Relaxed structures from a DFT study of an adlayer of C6H6 on Si-terminated hexagonal MoSi2(10-11)

They can include metastable forms and reference structures, such as a clean host or a free molecule. Learned potentials proposed many of the starting structures, and made any amorphous part.

A slab (C30H30Mo30Si70), relaxed in rev-vdW-DF2 with the first 45 atoms held:
160
Lattice="13.8718 0 0 -5.2924 12.8226 0 0 0 27.5" pbc="T T F"
Si 7.802 1.327 6.018
Si 2.546 1.763 6
Si 3.97 3.891 6.018
Si -1.287 4.328 6
Si 0.137 6.456 6.018
Si 8.752 6.892 6
Si -3.696 9.02 6.018
Si 4.919 9.457 6
Si 6.343 11.585 6.018
Si 1.086 12.021 6
Si 11.927 1.24 6.596
Si 8.094 3.804 6.596
Si 4.261 6.369 6.596
Si 0.429 8.933 6.596
Si -3.404 11.498 6.596
Si 5.538 2.025 7.139
Mo 0.258 2.458 7.148
Si 1.705 4.59 7.139
Mo 10.297 5.023 7.148
Si -2.128 7.154 7.139
Mo 6.464 7.587 7.148
Si 7.911 9.719 7.139
Mo 2.631 10.152 7.148
Si 4.079 12.283 7.139
Mo -1.202 12.716 7.148
Mo 9.633 1.958 7.717
Mo 5.8 4.523 7.717
Mo 1.968 7.087 7.717
Mo -1.865 9.652 7.717
Mo 8.174 12.216 7.717
Mo 7.054 0.176 8.287
Si 1.803 0.589 8.296
Mo 3.221 2.74 8.287
Si 11.842 3.153 8.296
Mo -0.612 5.305 8.287
Si 8.009 5.718 8.296
Mo 9.427 7.869 8.287
Si 4.176 8.282 8.296
Mo 5.594 10.434 8.287
Si 0.343 10.847 8.296
Si 11.172 0.112 8.839
Si 7.34 2.676 8.839
Si 3.507 5.241 8.839
Si -0.326 7.805 8.839
Si -4.159 10.37 8.839
Si 4.683 0.875 9.431
Si 13.305 1.325 9.374
Si 0.848 3.439 9.428
Si 9.473 3.889 9.376
Si 10.89 6.004 9.43
Si 5.64 6.453 9.376
Si 7.057 8.569 9.43
Si 1.808 9.019 9.373
Si 3.223 11.135 9.429
Si -2.027 11.583 9.375
Si 8.794 0.779 10.09
Si 4.964 3.341 10.087
Si 1.129 5.906 10.088
Si -2.703 8.471 10.092
Si 7.332 11.035 10.094
Mo 11.01 1.96 10.476
Mo 7.177 4.519 10.481
Mo 3.343 7.087 10.478
Mo -0.488 9.654 10.474
Mo -4.326 12.216 10.473
Si 2.397 1.543 10.594
Si -1.431 4.111 10.598
Si 8.61 6.676 10.592
Si 4.777 9.241 10.595
Si 0.941 11.805 10.594
Mo 6.529 1.478 11.181
Mo 2.698 4.043 11.168
Mo -1.137 6.611 11.184
Mo 8.905 9.172 11.181
Mo 5.068 11.739 11.182
Mo 0.072 2.208 11.613
Mo 10.111 4.776 11.612
Mo 6.279 7.337 11.614
Mo 2.441 9.903 11.609
Mo -1.395 12.467 11.614
Si 12.556 0.137 11.846
Si 8.728 2.698 11.848
Si 4.899 5.254 11.848
Si 1.067 7.821 11.834
Si -2.777 10.391 11.846
Si 4.196 2.112 12.234
Si 0.372 4.673 12.235
Si 6.576 9.805 12.248
Si 2.74 12.372 12.243
Si 10.401 7.243 12.252
Si 1.658 0.38 12.833
Si 10.245 0.99 12.828
Si 11.699 2.937 12.84
Si 6.419 3.551 12.839
Si 7.88 5.509 12.822
Si 2.593 6.105 12.824
Si 4.037 8.071 12.826
Si -1.247 8.682 12.814
Si 0.197 10.636 12.833
Si 8.783 11.253 12.829
H 0.296 5.932 14.967
H 3.93 3.619 15.061
H 5.851 6.151 15.141
H 1.344 8.177 15.08
H 2.901 10.206 15.187
C 3.408 2.739 15.443
H 1.474 3.697 15.413
H 1.509 12.252 15.45
C 3.362 11.141 15.512
H 5.202 1.545 15.582
H 5.343 10.291 15.631
C 2.583 12.294 15.649
C 2.029 2.788 15.659
C 4.123 1.579 15.754
H 10.763 6.218 15.754
C 8.83 7.185 15.843
C 10.226 7.169 15.787
C -2.933 8.371 15.791
H -1.841 8.358 15.78
C -3.619 9.587 15.821
H -3.061 10.525 15.792
C 4.736 11.191 15.753
H 8.274 6.246 15.864
C 0.273 6.495 15.905
H 7.053 8.402 15.946
C 8.144 8.399 15.892
C 8.857 9.601 15.876
H 8.323 10.554 15.911
C 8.472 0.675 16.036
H 3.706 7.1 15.968
C 0.858 7.762 15.967
H 7.867 1.58 16.135
C 5.402 5.766 16.062
C 5.333 12.395 16.136
C 1.368 1.685 16.199
C 3.462 0.472 16.288
C 9.846 0.724 16.279
H 6.41 12.441 16.312
H 0.288 1.723 16.366
H 6.959 4.305 16.395
C 2.084 0.528 16.518
C 4.196 6.297 16.523
H -1.272 12.387 16.531
H 10.315 1.668 16.565
C 6.022 4.731 16.765
H -3.726 12.491 16.948
H -0.798 4.96 16.984
C -0.347 5.954 17.032
C 0.817 8.492 17.156
H 1.278 9.481 17.207
C 3.605 5.79 17.682
C 5.436 4.227 17.927
H 2.655 6.2 18.031
C -0.39 6.685 18.221
C 0.19 7.953 18.283
C 4.226 4.755 18.383
H 5.915 3.412 18.473
H -0.88 6.266 19.102
H 0.156 8.524 19.212
H 3.761 4.352 19.284

A slab (C36H36Mo30Si70), relaxed in rev-vdW-DF2 with the first 45 atoms held:
172
Lattice="13.8718 0 0 -5.2924 12.8226 0 0 0 27.5" pbc="T T F"
Si 7.802 1.327 6.018
Si 2.546 1.763 6
Si 3.97 3.891 6.018
Si -1.287 4.328 6
Si 0.137 6.456 6.018
Si 8.752 6.892 6
Si -3.696 9.02 6.018
Si 4.919 9.457 6
Si 6.343 11.585 6.018
Si 1.086 12.021 6
Si 11.927 1.24 6.596
Si 8.094 3.804 6.596
Si 4.261 6.369 6.596
Si 0.429 8.933 6.596
Si -3.404 11.498 6.596
Si 5.538 2.025 7.139
Mo 0.258 2.458 7.148
Si 1.705 4.59 7.139
Mo 10.297 5.023 7.148
Si -2.128 7.154 7.139
Mo 6.464 7.587 7.148
Si 7.911 9.719 7.139
Mo 2.631 10.152 7.148
Si 4.079 12.283 7.139
Mo -1.202 12.716 7.148
Mo 9.633 1.958 7.717
Mo 5.8 4.523 7.717
Mo 1.968 7.087 7.717
Mo -1.865 9.652 7.717
Mo 8.174 12.216 7.717
Mo 7.054 0.176 8.287
Si 1.803 0.589 8.296
Mo 3.221 2.74 8.287
Si 11.842 3.153 8.296
Mo -0.612 5.305 8.287
Si 8.009 5.718 8.296
Mo 9.427 7.869 8.287
Si 4.176 8.282 8.296
Mo 5.594 10.434 8.287
Si 0.343 10.847 8.296
Si 11.172 0.112 8.839
Si 7.34 2.676 8.839
Si 3.507 5.241 8.839
Si -0.326 7.805 8.839
Si -4.159 10.37 8.839
Si 4.68 0.876 9.43
Si 13.305 1.325 9.374
Si 0.851 3.439 9.431
Si 9.473 3.89 9.376
Si 10.891 6.004 9.43
Si 5.639 6.454 9.377
Si 7.055 8.569 9.429
Si 1.806 9.019 9.376
Si 3.222 11.136 9.429
Si -2.027 11.583 9.375
Si 8.795 0.782 10.085
Si 4.962 3.342 10.093
Si 1.128 5.905 10.096
Si -2.704 8.472 10.09
Si 7.332 11.035 10.094
Mo 11.009 1.959 10.469
Mo 7.177 4.524 10.482
Mo 3.341 7.089 10.476
Mo -0.491 9.653 10.476
Mo -4.325 12.216 10.47
Si 2.4 1.545 10.598
Si -1.428 4.111 10.597
Si 8.608 6.677 10.595
Si 4.777 9.244 10.593
Si 0.939 11.807 10.593
Mo 6.528 1.482 11.179
Mo 2.699 4.043 11.182
Mo -1.135 6.609 11.179
Mo 8.901 9.174 11.172
Mo 5.069 11.742 11.177
Mo 0.069 2.207 11.613
Mo 10.111 4.774 11.615
Mo 6.274 7.342 11.616
Mo 2.441 9.909 11.611
Mo -1.395 12.469 11.612
Si 12.562 0.132 11.849
Si 8.73 2.694 11.85
Si 4.895 5.261 11.848
Si 1.063 7.829 11.846
Si -2.78 10.394 11.849
Si 4.195 2.112 12.249
Si 0.368 4.675 12.25
Si 10.408 7.248 12.235
Si 2.744 12.377 12.233
Si 6.574 9.81 12.252
Si 1.649 0.359 12.826
Si 10.249 0.984 12.825
Si 11.69 2.927 12.819
Si 6.42 3.55 12.831
Si 7.87 5.509 12.836
Si 2.584 6.115 12.837
Si 4.022 8.082 12.816
Si -1.253 8.685 12.826
Si 0.195 10.642 12.829
Si 8.78 11.235 12.839
H 11.008 5.675 14.979
H 5.608 6.747 15.048
H 6.714 0.011 15.116
H 9.001 8.257 15.094
H 3.148 11.035 15.224
H 1.547 9.409 15.274
H -1.238 3.845 15.371
H 0.672 7.099 15.433
C 7.721 0.239 15.48
H 2.806 0.784 15.537
C 3.392 12.049 15.549
H 0.775 2.215 15.646
H -2.505 8.89 15.615
C 9.223 9.197 15.608
H 5.06 1.8 15.731
C 2.905 1.863 15.677
H 7.305 2.337 15.816
C 4.174 2.437 15.783
C 1.766 2.667 15.75
H 3.972 8.471 15.795
H 7.141 9.742 15.782
C 8.048 1.539 15.878
C 1.898 4.044 15.942
C -3.328 9.555 15.887
C 4.306 3.814 15.979
H 1.011 4.676 16.01
C 11.175 5.307 15.996
C 5.699 7.195 16.041
C 8.173 10.041 15.982
C 4.677 12.337 16.014
H 5.297 4.265 16.076
C 3.168 4.618 16.061
H 5.426 11.543 16.055
C 12.089 4.275 16.216
H 3.268 5.692 16.23
C 1.068 9.079 16.199
C 9.331 1.827 16.347
C 0.575 7.775 16.288
C 10.291 0.813 16.414
C 4.789 8.169 16.457
C -3.054 10.765 16.529
H 9.589 2.844 16.648
H 7.438 6.026 16.566
C 8.448 11.246 16.632
H -2.019 11.038 16.747
H 11.298 1.047 16.767
H 9.781 6.686 16.906
C 6.729 6.792 16.893
C -4.103 11.61 16.901
H 7.63 11.903 16.936
C 10.478 5.861 17.071
H 1.329 10.97 17.212
C 0.94 9.952 17.281
H -3.889 12.552 17.411
C -1.566 3.793 17.509
H -0.428 6.324 17.538
C -0.042 7.342 17.463
H -0.838 2.997 17.682
C 4.91 8.747 17.722
H 4.19 9.501 18.047
C 6.854 7.372 18.157
C 10.686 5.372 18.363
C -0.174 8.216 18.544
C 0.315 9.52 18.454
C 11.598 4.338 18.582
C 5.947 8.35 18.57
H 7.663 7.063 18.823
H 10.14 5.805 19.204
H 0.21 10.204 19.298
H -0.664 7.877 19.459
H 11.763 3.96 19.593
H 6.047 8.803 19.558

A slab (C36H36Mo30Si70), relaxed in rev-vdW-DF2 with the first 45 atoms held:
172
Lattice="13.8718 0 0 -5.2924 12.8226 0 0 0 27.5" pbc="T T F"
Si 7.802 1.327 6.018
Si 2.546 1.763 6
Si 3.97 3.891 6.018
Si -1.287 4.328 6
Si 0.137 6.456 6.018
Si 8.752 6.892 6
Si -3.696 9.02 6.018
Si 4.919 9.457 6
Si 6.343 11.585 6.018
Si 1.086 12.021 6
Si 11.927 1.24 6.596
Si 8.094 3.804 6.596
Si 4.261 6.369 6.596
Si 0.429 8.933 6.596
Si -3.404 11.498 6.596
Si 5.538 2.025 7.139
Mo 0.258 2.458 7.148
Si 1.705 4.59 7.139
Mo 10.297 5.023 7.148
Si -2.128 7.154 7.139
Mo 6.464 7.587 7.148
Si 7.911 9.719 7.139
Mo 2.631 10.152 7.148
Si 4.079 12.283 7.139
Mo -1.202 12.716 7.148
Mo 9.633 1.958 7.717
Mo 5.8 4.523 7.717
Mo 1.968 7.087 7.717
Mo -1.865 9.652 7.717
Mo 8.174 12.216 7.717
Mo 7.054 0.176 8.287
Si 1.803 0.589 8.296
Mo 3.221 2.74 8.287
Si 11.842 3.153 8.296
Mo -0.612 5.305 8.287
Si 8.009 5.718 8.296
Mo 9.427 7.869 8.287
Si 4.176 8.282 8.296
Mo 5.594 10.434 8.287
Si 0.343 10.847 8.296
Si 11.172 0.112 8.839
Si 7.34 2.676 8.839
Si 3.507 5.241 8.839
Si -0.326 7.805 8.839
Si -4.159 10.37 8.839
Si 4.684 0.877 9.431
Si 13.305 1.325 9.377
Si 0.849 3.44 9.429
Si 9.472 3.888 9.375
Si 10.888 6.004 9.43
Si 5.639 6.454 9.377
Si 7.057 8.568 9.43
Si 1.807 9.019 9.374
Si 3.223 11.136 9.43
Si -2.025 11.584 9.377
Si 8.792 0.778 10.094
Si 4.964 3.344 10.088
Si 1.126 5.906 10.093
Si -2.707 8.468 10.093
Si 7.334 11.036 10.09
Mo 11.009 1.956 10.469
Mo 7.176 4.522 10.479
Mo 3.341 7.087 10.476
Mo -0.492 9.65 10.475
Mo -4.324 12.217 10.48
Si 2.404 1.548 10.595
Si -1.429 4.112 10.596
Si 8.608 6.677 10.596
Si 4.773 9.241 10.589
Si 0.946 11.808 10.592
Mo 6.53 1.482 11.181
Mo 2.697 4.046 11.17
Mo -1.137 6.611 11.176
Mo 8.902 9.175 11.18
Mo 5.069 11.741 11.178
Mo 0.07 2.213 11.617
Mo 10.11 4.775 11.61
Mo 6.274 7.339 11.613
Mo 2.444 9.907 11.611
Mo -1.386 12.471 11.616
Si 12.56 0.135 11.847
Si 1.059 7.834 11.841
Si -2.77 10.391 11.84
Si 8.724 2.704 11.853
Si 4.897 5.255 11.853
Si 4.207 2.122 12.239
Si 0.37 4.68 12.249
Si 6.562 9.811 12.234
Si 10.403 7.237 12.255
Si 2.736 12.367 12.261
Si 1.665 0.369 12.82
Si 10.251 0.998 12.812
Si 11.693 2.956 12.823
Si 6.417 3.557 12.847
Si 7.878 5.506 12.839
Si 2.584 6.12 12.825
Si 4.034 8.081 12.827
Si -1.243 8.689 12.827
Si 0.218 10.647 12.826
Si 8.787 11.242 12.833
H 7.693 8.547 14.558
H 2.653 2.145 15.049
H -2.293 10.533 15.061
H 0.304 1.752 15.258
H 2.199 4.564 15.405
H -1.26 6.892 15.363
H 7.188 12.778 15.426
H 9.748 0.232 15.545
H 7.33 0.802 15.52
C 3.413 2.78 15.51
C -2.079 6.209 15.607
H 5.831 7.261 15.558
H 10.28 7.759 15.621
C 7.423 8.715 15.603
C 3.157 4.138 15.713
H -0.796 4.472 15.692
C 10.488 6.692 15.732
C 3.71 12.263 15.658
C 2.349 12.586 15.658
H 4.823 1.167 15.758
C -1.817 4.85 15.784
H 5.18 10.677 15.794
C 4.118 10.936 15.809
C 4.634 2.232 15.91
H 8.949 10.213 15.926
C 1.394 11.583 15.854
H 0.33 11.828 15.89
H -3.178 12.712 15.86
C 9.445 5.809 16.029
C 3.16 9.934 15.979
C 1.803 10.258 16.015
C 11.013 3.968 16.085
H 8.428 6.192 16.137
H 3.478 8.896 16.093
C -2.265 10.775 16.127
C -0.181 1.558 16.219
H 11.225 2.908 16.235
C 9.708 4.449 16.202
C 6.38 7.98 16.173
H 1.056 9.475 16.16
C 12.725 0.554 16.309
C 4.125 4.95 16.306
H 8.891 3.76 16.428
C 8.136 9.636 16.372
C 5.598 3.044 16.511
H 3.921 6.013 16.453
C -2.751 12.005 16.575
C 5.346 4.404 16.706
H -1.375 8.889 16.695
H 6.548 2.615 16.836
C -1.745 9.857 17.041
H 6.104 5.039 17.171
C 0.151 2.314 17.346
H 0.915 3.091 17.278
C 12.082 0.313 17.525
C 6.059 8.162 17.519
H 6.038 12.347 17.601
C 7.819 9.814 17.72
C -2.71 12.323 17.933
H 5.246 7.591 17.974
H 2.196 0.462 18.277
C 6.781 9.076 18.293
H 8.384 10.532 18.318
C -1.701 10.173 18.4
C 12.404 1.078 18.648
C -0.496 2.076 18.56
C -2.181 11.407 18.845
H -1.293 9.456 19.114
H 6.531 9.213 19.346
H -0.244 2.673 19.438
H 11.896 0.893 19.596
H -2.143 11.656 19.907

A slab (C36H36Mo30Si70), relaxed in rev-vdW-DF2 with the first 45 atoms held:
172
Lattice="13.8718 0 0 -5.2924 12.8226 0 0 0 27.5" pbc="T T F"
Si 7.802 1.327 6.018
Si 2.546 1.763 6
Si 3.97 3.891 6.018
Si -1.287 4.328 6
Si 0.137 6.456 6.018
Si 8.752 6.892 6
Si -3.696 9.02 6.018
Si 4.919 9.457 6
Si 6.343 11.585 6.018
Si 1.086 12.021 6
Si 11.927 1.24 6.596
Si 8.094 3.804 6.596
Si 4.261 6.369 6.596
Si 0.429 8.933 6.596
Si -3.404 11.498 6.596
Si 5.538 2.025 7.139
Mo 0.258 2.458 7.148
Si 1.705 4.59 7.139
Mo 10.297 5.023 7.148
Si -2.128 7.154 7.139
Mo 6.464 7.587 7.148
Si 7.911 9.719 7.139
Mo 2.631 10.152 7.148
Si 4.079 12.283 7.139
Mo -1.202 12.716 7.148
Mo 9.633 1.958 7.717
Mo 5.8 4.523 7.717
Mo 1.968 7.087 7.717
Mo -1.865 9.652 7.717
Mo 8.174 12.216 7.717
Mo 7.054 0.176 8.287
Si 1.803 0.589 8.296
Mo 3.221 2.74 8.287
Si 11.842 3.153 8.296
Mo -0.612 5.305 8.287
Si 8.009 5.718 8.296
Mo 9.427 7.869 8.287
Si 4.176 8.282 8.296
Mo 5.594 10.434 8.287
Si 0.343 10.847 8.296
Si 11.172 0.112 8.839
Si 7.34 2.676 8.839
Si 3.507 5.241 8.839
Si -0.326 7.805 8.839
Si -4.159 10.37 8.839
Si 4.681 0.877 9.432
Si 13.306 1.326 9.373
Si 0.85 3.44 9.429
Si 9.473 3.889 9.376
Si 10.89 6.005 9.43
Si 5.639 6.453 9.377
Si 7.057 8.569 9.431
Si 1.807 9.019 9.374
Si 3.222 11.136 9.429
Si -2.026 11.585 9.375
Si 8.796 0.782 10.085
Si 4.963 3.342 10.091
Si 1.126 5.905 10.091
Si -2.702 8.473 10.089
Si 7.335 11.036 10.093
Mo 11.01 1.959 10.471
Mo 7.178 4.521 10.48
Mo 3.34 7.086 10.481
Mo -0.488 9.656 10.474
Mo -4.323 12.22 10.469
Si 2.401 1.546 10.598
Si -1.427 4.114 10.595
Si 8.609 6.677 10.594
Si 4.777 9.243 10.591
Si 0.938 11.806 10.593
Mo 6.532 1.48 11.179
Mo 2.697 4.044 11.171
Mo -1.138 6.613 11.186
Mo 8.906 9.177 11.182
Mo 5.07 11.741 11.18
Mo 0.073 2.212 11.611
Mo 10.113 4.777 11.614
Mo 6.278 7.339 11.615
Mo 2.442 9.907 11.608
Mo -1.395 12.47 11.618
Si 12.559 0.14 11.846
Si 4.896 5.257 11.85
Si 1.069 7.822 11.837
Si -2.772 10.391 11.841
Si 8.734 2.694 11.851
Si 0.372 4.676 12.245
Si 10.404 7.246 12.245
Si 6.571 9.807 12.248
Si 2.743 12.376 12.233
Si 4.196 2.113 12.25
Si 1.652 0.382 12.835
Si 10.251 0.987 12.834
Si 11.696 2.931 12.815
Si 6.417 3.549 12.829
Si 7.872 5.505 12.823
Si 2.585 6.112 12.838
Si 4.04 8.079 12.819
Si -1.233 8.681 12.819
Si 0.198 10.641 12.835
Si 8.783 11.257 12.822
H 3.184 10.398 15.004
H 3.757 4.013 15.066
H 5.356 5.777 15.068
H 1.777 12.455 15.119
H 1.55 8.601 15.169
H 1.541 2.91 15.253
H 10.854 4.688 15.267
H -0.845 3.497 15.398
C 3.592 11.317 15.433
C 3.681 3.018 15.51
H 8.825 6.529 15.48
C 2.809 12.474 15.483
C 2.433 2.405 15.631
H -2.609 7.065 15.602
C 9.155 7.563 15.603
H 0.554 6.377 15.657
C 10.519 7.862 15.662
H 7.14 8.334 15.67
C 8.204 8.58 15.708
H 3.801 7.563 15.826
C -2.933 9.186 15.827
H 5.799 2.859 15.895
H -1.868 9.418 15.886
C 8.624 9.901 15.863
C -3.882 10.203 15.918
H 5.509 10.428 15.862
H 7.889 10.705 15.942
C 4.906 11.338 15.903
C 8.637 0.833 16.007
H 8.032 1.743 16.036
C 4.827 2.369 15.98
H -3.559 11.239 16.02
C 5.445 6.186 16.078
C 0.985 8.45 16.093
C 2.33 1.143 16.221
C 11.224 4.341 16.236
H 1.35 0.668 16.315
C -1.428 3.665 16.309
C 0.421 7.201 16.365
C 5.437 12.519 16.429
C 9.948 0.854 16.484
C 4.584 7.203 16.497
C 4.725 1.105 16.563
H 7.1 4.907 16.614
C 3.476 0.492 16.686
H 1.265 10.478 16.788
H 6.465 12.545 16.799
H 5.619 0.601 16.935
H 10.367 1.776 16.889
C 6.43 5.706 16.943
C 0.819 9.504 16.996
H -1.892 12.329 17.15
H 9.534 5.104 17.344
C 10.478 4.559 17.396
C -0.956 3.199 17.538
C -0.309 7.006 17.539
H 0.004 2.682 17.595
H -0.75 6.031 17.751
C 4.717 7.752 17.773
H 4.039 8.545 18.097
C 6.565 6.255 18.219
C 0.085 9.308 18.168
C -0.48 8.06 18.437
C 10.945 4.088 18.625
C 5.712 7.28 18.633
C 12.162 3.407 18.696
H 7.339 5.885 18.895
H -0.048 10.132 18.872
H -1.06 7.908 19.349
H 10.358 4.254 19.53
H 5.818 7.71 19.63
H 12.527 3.041 19.657

A slab (C36H36Mo30Si70), relaxed in rev-vdW-DF2 with the first 45 atoms held:
172
Lattice="13.8718 0 0 -5.2924 12.8226 0 0 0 27.5" pbc="T T F"
Si 7.802 1.327 6.018
Si 2.546 1.763 6
Si 3.97 3.891 6.018
Si -1.287 4.328 6
Si 0.137 6.456 6.018
Si 8.752 6.892 6
Si -3.696 9.02 6.018
Si 4.919 9.457 6
Si 6.343 11.585 6.018
Si 1.086 12.021 6
Si 11.927 1.24 6.596
Si 8.094 3.804 6.596
Si 4.261 6.369 6.596
Si 0.429 8.933 6.596
Si -3.404 11.498 6.596
Si 5.538 2.025 7.139
Mo 0.258 2.458 7.148
Si 1.705 4.59 7.139
Mo 10.297 5.023 7.148
Si -2.128 7.154 7.139
Mo 6.464 7.587 7.148
Si 7.911 9.719 7.139
Mo 2.631 10.152 7.148
Si 4.079 12.283 7.139
Mo -1.202 12.716 7.148
Mo 9.633 1.958 7.717
Mo 5.8 4.523 7.717
Mo 1.968 7.087 7.717
Mo -1.865 9.652 7.717
Mo 8.174 12.216 7.717
Mo 7.054 0.176 8.287
Si 1.803 0.589 8.296
Mo 3.221 2.74 8.287
Si 11.842 3.153 8.296
Mo -0.612 5.305 8.287
Si 8.009 5.718 8.296
Mo 9.427 7.869 8.287
Si 4.176 8.282 8.296
Mo 5.594 10.434 8.287
Si 0.343 10.847 8.296
Si 11.172 0.112 8.839
Si 7.34 2.676 8.839
Si 3.507 5.241 8.839
Si -0.326 7.805 8.839
Si -4.159 10.37 8.839
Si 4.683 0.873 9.43
Si 13.306 1.325 9.375
Si 0.851 3.44 9.43
Si 9.473 3.89 9.377
Si 10.89 6.004 9.43
Si 5.64 6.455 9.376
Si 7.056 8.571 9.43
Si 1.807 9.019 9.374
Si 3.221 11.135 9.43
Si -2.027 11.583 9.376
Si 8.797 0.779 10.085
Si 4.964 3.34 10.088
Si 1.129 5.907 10.092
Si -2.706 8.471 10.096
Si 7.333 11.037 10.092
Mo 11.01 1.957 10.478
Mo 7.177 4.523 10.481
Mo 3.344 7.089 10.479
Mo -0.49 9.655 10.468
Mo -4.323 12.216 10.474
Si 2.403 1.545 10.597
Si -1.428 4.112 10.595
Si 8.612 6.678 10.594
Si 4.776 9.243 10.593
Si 0.939 11.8 10.602
Mo 6.531 1.478 11.172
Mo 2.7 4.046 11.173
Mo -1.137 6.61 11.175
Mo 8.9 9.177 11.177
Mo 5.069 11.739 11.178
Mo 0.077 2.211 11.612
Mo 10.111 4.774 11.615
Mo 6.276 7.342 11.615
Mo 2.44 9.905 11.609
Mo -1.39 12.466 11.615
Si 12.553 0.144 11.85
Si 4.898 5.258 11.835
Si 1.053 7.833 11.844
Si 8.733 2.689 11.851
Si -2.773 10.392 11.852
Si 4.205 2.111 12.238
Si 0.37 4.682 12.245
Si 6.571 9.811 12.246
Si 2.748 12.376 12.236
Si 10.408 7.244 12.252
Si 1.667 0.382 12.833
Si 10.244 0.987 12.846
Si 11.71 2.926 12.824
Si 6.425 3.536 12.83
Si 7.866 5.51 12.825
Si 2.58 6.126 12.819
Si 4.039 8.082 12.835
Si -1.261 8.671 12.831
Si 0.19 10.607 12.843
Si 8.781 11.264 12.822
H 8.667 8.879 14.7
H 2.633 3.823 14.915
H 5.284 5.716 14.937
H 10.058 4.229 14.959
H 3.096 10.668 15
H 1.239 12.333 15.003
C 3.251 11.657 15.441
C 2.211 12.595 15.433
H 4.626 2.483 15.524
C 2.509 2.889 15.467
H -1.611 6.452 15.502
H 0.878 6.51 15.501
H 6.676 7.605 15.455
H 0.358 3.045 15.555
C 8.169 9.153 15.635
C 3.631 2.127 15.801
C 1.234 2.455 15.834
H 8.753 6.153 15.846
C -1.084 7.366 15.787
C 0.313 7.4 15.794
C 10.285 4.634 15.948
C 7.7 1.039 15.991
H 6.888 1.771 15.988
C 5.119 5.447 15.984
H 5.305 11.262 15.989
C 4.49 11.99 15.992
H 3.226 6.471 16.096
C 7.054 8.43 16.062
H -4.361 10.794 16.05
H 6.975 4.357 16.151
H -2.904 8.468 16.164
C -1.813 8.501 16.161
C 0.982 8.567 16.166
H 2.075 8.6 16.163
H 11.888 3.235 16.312
C 9.55 5.71 16.448
C 8.649 10.22 16.399
C 3.48 0.933 16.508
C 1.081 1.263 16.546
C -1.143 9.665 16.539
C 0.254 9.699 16.541
C 9.974 0.434 16.551
C 8.933 1.367 16.557
C 3.96 5.869 16.636
C 11.316 4.077 16.709
C 6.065 4.679 16.665
H 4.359 0.34 16.772
H 0.084 0.917 16.827
H -1.711 10.552 16.827
H 0.78 10.608 16.84
C 2.206 0.506 16.886
H 10.942 0.697 16.984
H 9.09 2.355 16.993
C 6.427 8.757 17.266
H -3.204 12.403 17.453
H 5.564 8.179 17.603
C 8.018 10.552 17.6
C 9.832 6.223 17.715
C 5.847 4.326 17.998
C 11.609 4.597 17.971
C 3.737 5.512 17.967
C 6.911 9.818 18.036
H 9.252 7.064 18.103
H 8.39 11.384 18.203
H 6.588 3.726 18.532
C 10.864 5.667 18.475
H 2.824 5.833 18.472
H -1.451 4.17 18.563
C 4.681 4.738 18.647
H 6.421 10.077 18.976
H 11.095 6.074 19.461
H 4.506 4.455 19.686
